Relaxed structures: P-3m1 Ag2BaS2(0001) on P63mc CdSe(0001)A

4 cells of Ag2BaS2(0001) on 4 of CdSe(0001)A, with [1-210] along [11-20]; the film is strained by −0.5% and −0.5% in the plane and +0.6% along its normal. The learned potential PET-MAD placed the film on the substrate, for up to three pairs of terminations. DFT then relaxed up to 6 Å on each side of the interface, with the rest of the substrate held and the rest of the film rigid, and the same atoms of each slab alone.

The interface (32 Ag, 16 Ba, 28 Cd, 32 S and 28 Se atoms), relaxed in r2SCAN+rVV10:
136
Lattice="8.6569 0 0 -4.3285 7.4971 0 0 0 64.8" pbc="T T F"
Cd 6.493 3.735 6.578
Se 2.168 1.248 7.373
Se 6.497 1.343 7.608
Se -0.092 4.949 7.594
Se 4.42 4.94 7.612
Cd 2.167 6.235 8.273
Cd 0.19 2.4 8.575
Cd 4.155 2.378 8.578
Cd -2.165 6.456 8.576
Se 2.164 6.247 10.992
Se 0.008 2.495 11.195
Se 4.32 2.494 11.197
Se -2.165 6.257 11.198
Cd 2.164 1.25 12.002
Cd 6.493 1.25 12.002
Cd 0 4.998 12.002
Cd 4.329 4.998 12.002
Se 2.164 1.25 14.655
Se 6.493 1.25 14.655
Se 0 4.998 14.655
Se 4.329 4.998 14.655
Cd 0 2.499 15.526
Cd 4.329 2.499 15.526
Cd -2.164 6.248 15.526
Cd 2.164 6.248 15.526
Se 0 2.499 18.179
Se 4.329 2.499 18.179
Se -2.164 6.248 18.179
Se 2.164 6.248 18.179
Cd 2.164 1.25 19.051
Cd 6.493 1.25 19.051
Cd 0 4.998 19.051
Cd 4.329 4.998 19.051
Se 2.164 1.25 21.703
Se 6.493 1.25 21.703
Se 0 4.998 21.703
Se 4.329 4.998 21.703
Cd 0 2.499 22.575
Cd 4.329 2.499 22.575
Cd -2.164 6.248 22.575
Cd 2.164 6.248 22.575
Se -0.017 2.519 25.22
Se 4.339 2.519 25.221
Se -2.167 6.241 25.219
Se 2.162 6.268 25.194
Cd 2.159 1.262 26.022
Cd 6.489 1.256 26.125
Cd 0.017 5.024 26.108
Cd 4.306 5.023 26.11
Se 6.479 0.933 28.745
Se 2.152 1.193 28.693
Se 0.17 5.045 28.742
Se 4.089 5.056 28.741
Cd -0.153 2.513 29.236
Cd 4.466 2.526 29.236
Cd -2.192 6.042 29.233
Ag 6.521 1.296 31.474
Ag 2.196 1.405 31.473
Ag 0.146 5.227 31.465
Ag 4.255 5.235 31.463
S 0.022 2.65 32.079
S 4.366 2.653 32.081
S -2.132 6.382 32.08
S 2.196 6.403 32.325
Ba -2.134 3.896 34.009
Ba 0.043 0.153 34.068
Ba 4.344 0.153 34.065
Ba 2.193 3.883 34.06
S 2.193 1.398 35.919
S 6.521 1.405 35.891
S 0.021 5.139 35.891
S 4.365 5.139 35.89
Ag 0.03 2.645 36.772
Ag 4.359 2.645 36.772
Ag -2.134 6.394 36.772
Ag 2.195 6.394 36.772
Ag 2.195 1.396 38.559
Ag 6.523 1.396 38.559
Ag 0.03 5.144 38.559
Ag 4.359 5.144 38.559
S 0.03 2.645 39.43
S 4.359 2.645 39.43
S -2.134 6.394 39.43
S 2.195 6.394 39.43
Ba 0.03 0.146 41.287
Ba 4.359 0.146 41.287
Ba -2.134 3.895 41.287
Ba 2.195 3.895 41.287
S 2.195 1.396 43.145
S 6.523 1.396 43.145
S 0.03 5.144 43.145
S 4.359 5.144 43.145
Ag 0.03 2.645 44.016
Ag 4.359 2.645 44.016
Ag -2.134 6.394 44.016
Ag 2.195 6.394 44.016
Ag 2.195 1.396 45.803
Ag 6.523 1.396 45.803
Ag 0.03 5.144 45.803
Ag 4.359 5.144 45.803
S 0.03 2.645 46.674
S 4.359 2.645 46.674
S -2.134 6.394 46.674
S 2.195 6.394 46.674
Ba 0.03 0.146 48.532
Ba 4.359 0.146 48.532
Ba -2.134 3.895 48.532
Ba 2.195 3.895 48.532
S 2.195 1.396 50.389
S 6.523 1.396 50.389
S 0.03 5.144 50.389
S 4.359 5.144 50.389
Ag 0.03 2.645 51.261
Ag 4.359 2.645 51.261
Ag -2.134 6.394 51.261
Ag 2.195 6.394 51.261
Ag 2.195 1.396 53.047
Ag 6.523 1.396 53.047
Ag 0.03 5.144 53.047
Ag 4.359 5.144 53.047
S 0.033 2.647 53.935
S 4.361 2.647 53.935
S -2.132 6.395 53.935
S 2.197 6.395 53.935
Ba 0.031 0.148 55.789
Ba 4.36 0.148 55.789
Ba -2.133 3.897 55.789
Ba 2.196 3.897 55.789
S 2.196 1.397 57.727
S 6.524 1.397 57.727
S 0.032 5.145 57.727
S 4.36 5.145 57.727
Ag 0.032 2.646 58.211
Ag 4.361 2.646 58.211
Ag -2.132 6.394 58.211
Ag 2.197 6.394 58.211

The strained slab of P-3m1 Ag2BaS2(0001) alone (32 Ag, 16 Ba and 32 S atoms), relaxed in r2SCAN+rVV10:
80
Lattice="8.6569 0 0 -4.3285 7.4971 0 0 0 40.32" pbc="T T F"
Ag 2.2 1.397 6.861
Ag 6.526 1.399 6.859
Ag 0.032 5.147 6.86
Ag 4.36 5.146 6.86
S 0.034 2.647 7.346
S 4.361 2.648 7.347
S -2.131 6.395 7.347
S 2.197 6.395 7.343
Ba 0.03 0.147 9.284
Ba 4.36 0.148 9.282
Ba -2.131 3.897 9.284
Ba 2.197 3.897 9.283
S 2.196 1.397 11.135
S 6.524 1.396 11.136
S 0.033 5.144 11.137
S 4.361 5.144 11.136
Ag 0.029 2.649 12.022
Ag 4.357 2.649 12.022
Ag -2.136 6.397 12.022
Ag 2.193 6.397 12.022
Ag 2.193 1.399 13.809
Ag 6.521 1.399 13.809
Ag 0.029 5.148 13.809
Ag 4.357 5.148 13.809
S 0.029 2.649 14.68
S 4.357 2.649 14.68
S -2.136 6.397 14.68
S 2.193 6.397 14.68
Ba 0.029 0.15 16.538
Ba 4.357 0.15 16.538
Ba -2.136 3.899 16.538
Ba 2.193 3.899 16.538
S 2.193 1.399 18.395
S 6.521 1.399 18.395
S 0.029 5.148 18.395
S 4.357 5.148 18.395
Ag 0.029 2.649 19.266
Ag 4.357 2.649 19.266
Ag -2.136 6.397 19.266
Ag 2.193 6.397 19.266
Ag 2.193 1.399 21.053
Ag 6.521 1.399 21.053
Ag 0.029 5.148 21.053
Ag 4.357 5.148 21.053
S 0.029 2.649 21.925
S 4.357 2.649 21.925
S -2.136 6.397 21.925
S 2.193 6.397 21.925
Ba 0.029 0.15 23.782
Ba 4.357 0.15 23.782
Ba -2.136 3.899 23.782
Ba 2.193 3.899 23.782
S 2.193 1.399 25.639
S 6.521 1.399 25.639
S 0.029 5.148 25.639
S 4.357 5.148 25.639
Ag 0.029 2.649 26.511
Ag 4.357 2.649 26.511
Ag -2.136 6.397 26.511
Ag 2.193 6.397 26.511
Ag 2.193 1.399 28.298
Ag 6.521 1.399 28.298
Ag 0.029 5.148 28.298
Ag 4.357 5.148 28.298
S 0.031 2.651 29.185
S 4.359 2.651 29.185
S -2.133 6.399 29.185
S 2.195 6.399 29.185
Ba 0.029 0.152 31.039
Ba 4.358 0.152 31.039
Ba -2.135 3.9 31.039
Ba 2.194 3.9 31.039
S 2.194 1.4 32.977
S 6.522 1.4 32.977
S 0.03 5.149 32.977
S 4.358 5.149 32.977
Ag 0.03 2.65 33.461
Ag 4.359 2.65 33.461
Ag -2.134 6.398 33.461
Ag 2.195 6.398 33.461

The interface (32 Ag, 16 Ba, 28 Cd, 32 S and 28 Se atoms), relaxed in r2SCAN+rVV10:
136
Lattice="8.6569 0 0 -4.3285 7.4971 0 0 0 64.8" pbc="T T F"
Se 2.164 1.189 6.551
Se -0.056 5.033 6.554
Se 4.388 5.036 6.556
Cd 0.44 2.755 7.636
Cd 3.894 2.754 7.63
Cd 2.164 5.75 7.629
Cd -2.161 6.254 7.64
Se -0.002 2.505 10.228
Se 4.327 2.504 10.226
Se 2.164 6.253 10.224
Se -2.165 6.254 10.298
Cd 2.163 1.253 11.118
Cd 6.491 1.254 11.112
Cd -0.002 5.006 11.117
Cd 4.331 5.004 11.118
Se 2.164 1.25 13.767
Se 6.493 1.25 13.767
Se 0 4.998 13.767
Se 4.329 4.998 13.767
Cd 0 2.499 14.639
Cd 4.329 2.499 14.639
Cd -2.164 6.248 14.639
Cd 2.164 6.248 14.639
Se 0 2.499 17.291
Se 4.329 2.499 17.291
Se -2.164 6.248 17.291
Se 2.164 6.248 17.291
Cd 2.164 1.25 18.163
Cd 6.493 1.25 18.163
Cd 0 4.998 18.163
Cd 4.329 4.998 18.163
Se 2.164 1.25 20.816
Se 6.493 1.25 20.816
Se 0 4.998 20.816
Se 4.329 4.998 20.816
Cd 0 2.499 21.688
Cd 4.329 2.499 21.688
Cd -2.164 6.248 21.688
Cd 2.164 6.248 21.688
Se 0 2.499 24.34
Se 4.329 2.499 24.34
Se -2.164 6.248 24.34
Se 2.164 6.248 24.34
Cd 6.49 1.233 25.148
Cd 0.013 5.008 25.147
Cd 4.311 5.008 25.145
Cd 2.162 1.251 25.403
Se 6.505 1.065 27.759
Se 0.168 5.078 27.758
Se 4.189 5.081 27.756
Se 2.177 1.243 28.24
Cd -0.157 2.59 28.687
Cd 4.517 2.592 28.686
Cd -2.148 6.04 28.684
Cd 2.18 6.239 29.02
Se -2.147 3.741 30.16
Ag 2.175 1.246 31.407
Ag 6.505 1.305 31.429
Ag -0.04 4.963 31.429
Ag 4.399 4.961 31.427
S 2.181 6.24 31.632
S 0.119 2.433 32.278
S 4.239 2.433 32.269
S -2.149 6.363 32.269
Ba -2.148 3.742 33.975
Ba 2.181 3.759 34.055
Ba 0.028 7.484 34.055
Ba 4.331 7.483 34.055
S 2.179 1.244 35.879
S 6.508 1.252 35.899
S 0.008 4.989 35.899
S 4.351 4.988 35.9
Ag 0.017 2.492 36.763
Ag 4.346 2.492 36.763
Ag -2.147 6.241 36.763
Ag 2.181 6.241 36.763
Ag 2.181 1.243 38.55
Ag 6.51 1.243 38.55
Ag 0.017 4.991 38.55
Ag 4.345 4.991 38.55
S 0.017 2.492 39.421
S 4.346 2.492 39.421
S -2.147 6.241 39.421
S 2.181 6.241 39.421
Ba -2.147 3.742 41.278
Ba 2.181 3.742 41.278
Ba -4.311 7.49 41.278
Ba 0.017 7.49 41.278
S 2.181 1.243 43.136
S 6.51 1.243 43.136
S 0.017 4.991 43.136
S 4.346 4.991 43.136
Ag 0.017 2.492 44.007
Ag 4.346 2.492 44.007
Ag -2.147 6.241 44.007
Ag 2.181 6.241 44.007
Ag 2.181 1.243 45.794
Ag 6.51 1.243 45.794
Ag 0.017 4.991 45.794
Ag 4.345 4.991 45.794
S 0.017 2.492 46.665
S 4.346 2.492 46.665
S -2.147 6.241 46.665
S 2.181 6.241 46.665
Ba -2.147 3.742 48.523
Ba 2.181 3.742 48.523
Ba -4.311 7.49 48.523
Ba 0.017 7.49 48.523
S 2.181 1.243 50.38
S 6.51 1.243 50.38
S 0.017 4.991 50.38
S 4.346 4.991 50.38
Ag 0.017 2.492 51.251
Ag 4.346 2.492 51.251
Ag -2.147 6.241 51.251
Ag 2.181 6.241 51.251
Ag 2.181 1.243 53.038
Ag 6.51 1.243 53.038
Ag 0.017 4.991 53.038
Ag 4.345 4.991 53.038
S 0.019 2.494 53.926
S 4.348 2.494 53.926
S -2.145 6.242 53.926
S 2.184 6.242 53.926
Ba -2.146 3.744 55.779
Ba 2.182 3.744 55.779
Ba -4.311 7.492 55.779
Ba 0.018 7.492 55.779
S 2.182 1.244 57.718
S 6.511 1.244 57.718
S 0.018 4.992 57.718
S 4.347 4.992 57.718
Ag 0.019 2.493 58.202
Ag 4.348 2.493 58.202
Ag -2.145 6.242 58.202
Ag 2.183 6.242 58.202
